Relaxed structures: C2/m Al2O3(100) on Pm-3m SrTiO3(110)

4 cells of Al2O3(100) on 3 of SrTiO3(110), with [001] along [1-10]; the film is strained by +0.8% and −1.6% in the plane and +0.6% along its normal. The learned potential PET-MAD placed the film on the substrate, for up to three pairs of terminations. DFT then relaxed up to 6 Å on each side of the interface, with the rest of the substrate held and the rest of the film rigid, and the same atoms of each slab alone.

The interface (64 Al, 159 O, 21 Sr and 21 Ti atoms), relaxed in r2SCAN+rVV10:
265
Lattice="0 5.5182 0 -11.7059 0 0 0 0 56" pbc="T T F"
O -9.752 4.438 7.174
O -5.85 4.438 7.174
O -1.948 4.438 7.174
O -11.704 2.602 8.08
O -7.802 2.602 8.08
O -3.9 2.602 8.08
Ti -9.754 3.034 8.203
Ti -5.852 3.034 8.203
Ti -1.95 3.034 8.203
Sr -11.704 0.075 8.256
Sr -7.802 0.075 8.256
Sr -3.901 0.075 8.256
O -9.754 1.203 9.493
O -5.852 1.203 9.493
O -1.95 1.203 9.493
O -9.755 3.964 9.753
O -5.854 3.964 9.753
O -1.952 3.964 9.753
Ti -9.753 0.065 10.98
Ti -5.851 0.065 10.98
Ti -1.949 0.065 10.98
Sr -11.705 2.793 11.026
Sr -7.803 2.793 11.026
Sr -3.901 2.793 11.026
O -7.804 5.502 10.988
O -3.902 5.502 10.988
O 0 5.502 10.988
O -9.755 1.38 12.373
O -5.853 1.38 12.373
O -1.951 1.38 12.373
O -9.755 4.139 12.373
O -5.853 4.139 12.373
O -1.951 4.139 12.373
Sr -7.804 0 13.752
Sr -3.902 0 13.752
Sr 0 0 13.752
Ti -9.755 2.759 13.752
O -7.804 2.759 13.752
Ti -5.853 2.759 13.752
O -3.902 2.759 13.752
Ti -1.951 2.759 13.752
O 0 2.759 13.752
O -9.755 1.38 15.132
O -5.853 1.38 15.132
O -1.951 1.38 15.132
O -9.755 4.139 15.132
O -5.853 4.139 15.132
O -1.951 4.139 15.132
Ti -9.755 0 16.511
O -7.804 0 16.511
Ti -5.853 0 16.511
O -3.902 0 16.511
Ti -1.951 0 16.511
O 0 0 16.511
Sr -7.804 2.759 16.511
Sr -3.902 2.759 16.511
Sr 0 2.759 16.511
O -9.755 1.38 17.891
O -5.853 1.38 17.891
O -1.951 1.38 17.891
O -9.755 4.139 17.891
O -5.853 4.139 17.891
O -1.951 4.139 17.891
Sr -7.804 0 19.27
Sr -3.902 0 19.27
Sr 0 0 19.27
Ti -9.755 2.759 19.27
O -7.804 2.759 19.27
Ti -5.853 2.759 19.27
O -3.902 2.759 19.27
Ti -1.951 2.759 19.27
O 0 2.759 19.27
O -9.771 4.171 20.572
O -5.833 4.171 20.572
O -1.948 4.191 20.555
O -1.949 1.425 20.727
O -9.75 1.424 20.76
O -5.853 1.424 20.76
Sr -11.695 2.776 21.917
Sr -3.921 2.777 21.918
O -7.8 5.449 21.934
Ti -1.971 0.022 22.026
Sr -7.808 2.757 21.952
O -11.679 5.501 22.041
O -3.916 5.5 22.037
Ti -9.746 0.016 22.084
Ti -5.898 0.015 22.084
O -1.949 3.856 23.122
O -9.74 3.837 23.166
O -5.865 3.839 23.166
O -1.948 1.005 23.6
O -9.625 0.997 23.717
O -5.978 0.998 23.717
O -3.876 2.464 24.541
O -0.022 2.463 24.541
Ti -9.782 2.834 24.645
Ti -5.83 2.834 24.645
Ti -1.953 2.806 24.559
O -7.802 2.732 24.867
Sr -3.834 5.512 24.893
Sr -0.068 5.511 24.893
Sr -7.806 5.509 25.308
O -1.949 4.104 25.796
O -10.136 4.093 25.852
O -5.467 4.09 25.853
O -3.459 2.775 27.646
O -0.437 2.775 27.645
O -3.509 5.305 27.579
O -0.388 5.306 27.579
Al -10.653 3.978 27.733
Al -4.95 3.978 27.733
Al -1.949 3.997 27.67
O -9.194 2.702 27.768
O -6.409 2.702 27.768
O -9.124 5.228 27.773
O -6.479 5.227 27.773
Al -7.801 3.9 28.095
Al -3.432 1.266 28.564
Al -0.465 1.267 28.563
Al -9.245 1.209 28.697
Al -6.358 1.208 28.697
O -1.948 1.267 29.528
O -10.74 1.256 29.602
O -4.863 1.256 29.603
O -1.949 4.005 29.581
O -7.802 1.256 29.689
O -10.708 3.987 29.656
O -4.895 3.986 29.656
O -7.802 3.954 29.858
Al -3.4 4.003 30.587
Al -0.497 4.003 30.587
Al -9.312 3.998 30.732
Al -6.291 3.998 30.732
Al -1.948 1.165 31.435
O -9.289 0.009 31.548
O -6.314 0.009 31.548
Al -7.801 1.145 31.515
Al -10.749 1.161 31.475
Al -4.854 1.161 31.475
O -3.397 5.514 31.476
O -0.5 5.514 31.476
O -3.399 2.519 31.606
O -0.498 2.519 31.606
O -9.29 2.496 31.663
O -6.313 2.496 31.663
O -10.727 1.345 33.4
O -7.801 1.345 33.4
O -4.875 1.345 33.4
O -1.948 1.345 33.4
O -10.727 3.845 33.544
O -7.801 3.845 33.544
O -4.875 3.845 33.544
O -1.948 3.845 33.544
Al -9.264 2.687 33.569
Al -6.338 2.687 33.569
Al -3.411 2.687 33.569
Al -0.485 2.687 33.569
Al -10.727 5.373 34.379
Al -7.801 5.373 34.379
Al -4.874 5.373 34.379
Al -1.948 5.373 34.379
O -9.264 2.557 35.433
O -6.337 2.557 35.433
O -3.41 2.557 35.433
O -0.484 2.557 35.433
O -9.264 5.418 35.352
O -6.338 5.418 35.352
O -3.411 5.418 35.352
O -0.485 5.418 35.352
Al -10.727 2.602 36.407
Al -7.8 2.602 36.407
Al -4.874 2.602 36.407
Al -1.947 2.602 36.407
O -10.727 4.131 37.242
O -7.8 4.131 37.242
O -4.874 4.131 37.242
O -1.947 4.131 37.242
Al -9.264 5.288 37.216
Al -6.337 5.288 37.216
Al -3.411 5.288 37.216
Al -0.484 5.288 37.216
O -10.727 1.112 37.385
O -7.8 1.112 37.385
O -4.874 1.112 37.385
O -1.947 1.112 37.385
O -9.264 5.462 39.138
O -6.338 5.462 39.138
O -3.411 5.462 39.138
O -0.485 5.462 39.138
Al -10.727 1.286 39.307
Al -7.801 1.286 39.307
Al -4.875 1.286 39.307
Al -1.948 1.286 39.307
O -9.264 2.443 39.281
O -6.338 2.443 39.281
O -3.411 2.443 39.281
O -0.485 2.443 39.281
Al -9.264 3.972 40.116
Al -6.338 3.972 40.116
Al -3.411 3.972 40.116
Al -0.485 3.972 40.116
O -10.727 4.016 41.089
O -7.801 4.016 41.089
O -4.874 4.016 41.089
O -1.948 4.016 41.089
O -10.727 1.155 41.171
O -7.8 1.155 41.171
O -4.874 1.155 41.171
O -1.947 1.155 41.171
Al -9.264 1.2 42.144
Al -6.337 1.2 42.144
Al -3.41 1.2 42.144
Al -0.484 1.2 42.144
O -9.264 2.729 42.979
O -6.337 2.729 42.979
O -3.41 2.729 42.979
O -0.484 2.729 42.979
Al -10.727 3.886 42.953
Al -7.8 3.886 42.953
Al -4.874 3.886 42.953
Al -1.947 3.886 42.953
O -9.263 5.228 43.122
O -6.337 5.228 43.122
O -3.41 5.228 43.122
O -0.484 5.228 43.122
O -10.727 4.062 44.869
O -7.801 4.062 44.869
O -4.874 4.062 44.869
O -1.948 4.062 44.869
O -10.727 1.026 44.988
O -7.801 1.026 44.988
O -4.874 1.026 44.988
O -1.948 1.026 44.988
Al -9.264 5.397 45.065
Al -6.338 5.397 45.065
Al -3.411 5.397 45.065
Al -0.485 5.397 45.065
Al -10.727 2.558 45.8
Al -7.801 2.558 45.8
Al -4.874 2.558 45.8
Al -1.948 2.558 45.8
O -9.264 2.592 46.756
O -6.337 2.592 46.756
O -3.411 2.592 46.756
O -0.484 2.592 46.756
O -9.263 5.3 46.953
O -6.336 5.3 46.953
O -3.41 5.3 46.953
O -0.483 5.3 46.953
Al -10.726 5.318 47.961
Al -7.799 5.318 47.961
Al -4.873 5.318 47.961
Al -1.946 5.318 47.961
Al -9.263 2.569 48.577
Al -6.337 2.569 48.577
Al -3.41 2.569 48.577
Al -0.484 2.569 48.577
O -10.727 1.36 48.806
O -7.801 1.36 48.806
O -4.874 1.36 48.806
O -1.948 1.36 48.806
O -10.726 3.769 48.83
O -7.8 3.769 48.83
O -4.873 3.769 48.83
O -1.947 3.769 48.83

The strained slab of C2/m Al2O3(100) alone (64 Al and 96 O atoms), relaxed in r2SCAN+rVV10:
160
Lattice="0 5.5182 0 -11.7059 0 0 0 0 34.56" pbc="T T F"
O -9.263 2.796 6.708
O -6.337 2.796 6.708
O -3.41 2.796 6.708
O -0.484 2.796 6.708
O -9.263 5.212 6.734
O -6.337 5.212 6.734
O -3.41 5.212 6.734
O -0.484 5.212 6.734
Al -10.726 4 6.957
Al -7.8 4 6.957
Al -4.873 4 6.957
Al -1.947 4 6.957
Al -9.263 1.251 7.579
Al -6.337 1.251 7.579
Al -3.41 1.251 7.579
Al -0.484 1.251 7.579
O -10.726 1.27 8.584
O -7.8 1.27 8.584
O -4.873 1.27 8.584
O -1.947 1.27 8.584
O -10.726 3.976 8.776
O -7.8 3.976 8.776
O -4.873 3.977 8.776
O -1.947 3.977 8.776
Al -9.263 4.011 9.732
Al -6.337 4.011 9.732
Al -3.41 4.011 9.732
Al -0.484 4.011 9.732
O -9.263 0.026 10.538
O -6.336 0.026 10.537
O -3.41 0.026 10.538
O -0.483 0.026 10.538
Al -10.726 1.173 10.475
Al -7.8 1.173 10.475
Al -4.873 1.173 10.475
Al -1.947 1.173 10.475
O -9.263 2.507 10.665
O -6.336 2.507 10.665
O -3.41 2.507 10.665
O -0.483 2.507 10.665
O -10.726 1.343 12.42
O -7.8 1.343 12.42
O -4.873 1.343 12.42
O -1.947 1.343 12.42
Al -9.263 2.685 12.588
Al -6.336 2.685 12.588
Al -3.41 2.685 12.588
Al -0.483 2.685 12.588
O -10.726 3.842 12.563
O -7.8 3.842 12.563
O -4.873 3.842 12.563
O -1.947 3.842 12.563
Al -10.726 5.371 13.398
Al -7.799 5.371 13.398
Al -4.873 5.371 13.398
Al -1.946 5.371 13.398
O -9.263 5.416 14.371
O -6.336 5.416 14.371
O -3.41 5.416 14.371
O -0.483 5.416 14.371
O -9.262 2.555 14.453
O -6.336 2.555 14.453
O -3.409 2.555 14.453
O -0.483 2.555 14.453
Al -10.725 2.6 15.426
Al -7.799 2.6 15.426
Al -4.872 2.6 15.426
Al -1.946 2.6 15.426
Al -9.262 5.286 16.235
Al -6.336 5.286 16.235
Al -3.409 5.286 16.235
Al -0.483 5.286 16.235
O -10.725 4.129 16.261
O -7.799 4.129 16.261
O -4.872 4.129 16.261
O -1.946 4.129 16.261
O -10.725 1.109 16.404
O -7.799 1.109 16.404
O -4.872 1.109 16.404
O -1.946 1.109 16.404
O -9.263 5.46 18.157
O -6.336 5.46 18.157
O -3.41 5.46 18.157
O -0.483 5.46 18.157
Al -10.726 1.283 18.326
Al -7.8 1.283 18.326
Al -4.873 1.283 18.326
Al -1.947 1.283 18.326
O -9.263 2.441 18.301
O -6.336 2.441 18.301
O -3.41 2.441 18.301
O -0.483 2.441 18.301
Al -9.263 3.969 19.136
Al -6.336 3.969 19.136
Al -3.41 3.969 19.136
Al -0.483 3.969 19.136
O -10.726 4.014 20.108
O -7.799 4.014 20.108
O -4.873 4.014 20.108
O -1.946 4.014 20.108
O -10.725 1.153 20.19
O -7.799 1.153 20.19
O -4.872 1.153 20.19
O -1.946 1.153 20.19
Al -9.262 1.198 21.163
Al -6.336 1.198 21.163
Al -3.409 1.198 21.163
Al -0.483 1.198 21.163
O -9.262 2.727 21.998
O -6.336 2.727 21.998
O -3.409 2.727 21.998
O -0.483 2.727 21.998
Al -10.726 3.884 21.973
Al -7.799 3.884 21.973
Al -4.873 3.884 21.973
Al -1.946 3.884 21.973
O -9.262 5.226 22.141
O -6.336 5.226 22.141
O -3.409 5.226 22.141
O -0.483 5.226 22.141
O -10.726 4.06 23.888
O -7.799 4.06 23.888
O -4.873 4.06 23.888
O -1.946 4.06 23.888
O -10.726 1.024 24.008
O -7.799 1.024 24.008
O -4.873 1.024 24.008
O -1.946 1.024 24.008
Al -9.263 5.395 24.085
Al -6.336 5.395 24.085
Al -3.41 5.395 24.085
Al -0.483 5.395 24.085
Al -10.726 2.556 24.819
Al -7.799 2.556 24.819
Al -4.873 2.556 24.819
Al -1.946 2.556 24.819
O -9.262 2.59 25.775
O -6.336 2.59 25.775
O -3.409 2.59 25.775
O -0.483 2.59 25.775
O -9.261 5.297 25.972
O -6.335 5.297 25.972
O -3.409 5.297 25.972
O -0.482 5.297 25.972
Al -10.725 5.316 26.98
Al -7.798 5.316 26.98
Al -4.872 5.316 26.98
Al -1.945 5.316 26.98
Al -9.262 2.566 27.596
Al -6.335 2.566 27.596
Al -3.409 2.566 27.596
Al -0.482 2.566 27.596
O -10.726 1.357 27.825
O -7.799 1.357 27.825
O -4.873 1.357 27.825
O -1.947 1.357 27.825
O -10.725 3.767 27.849
O -7.799 3.767 27.849
O -4.872 3.767 27.849
O -1.946 3.767 27.849
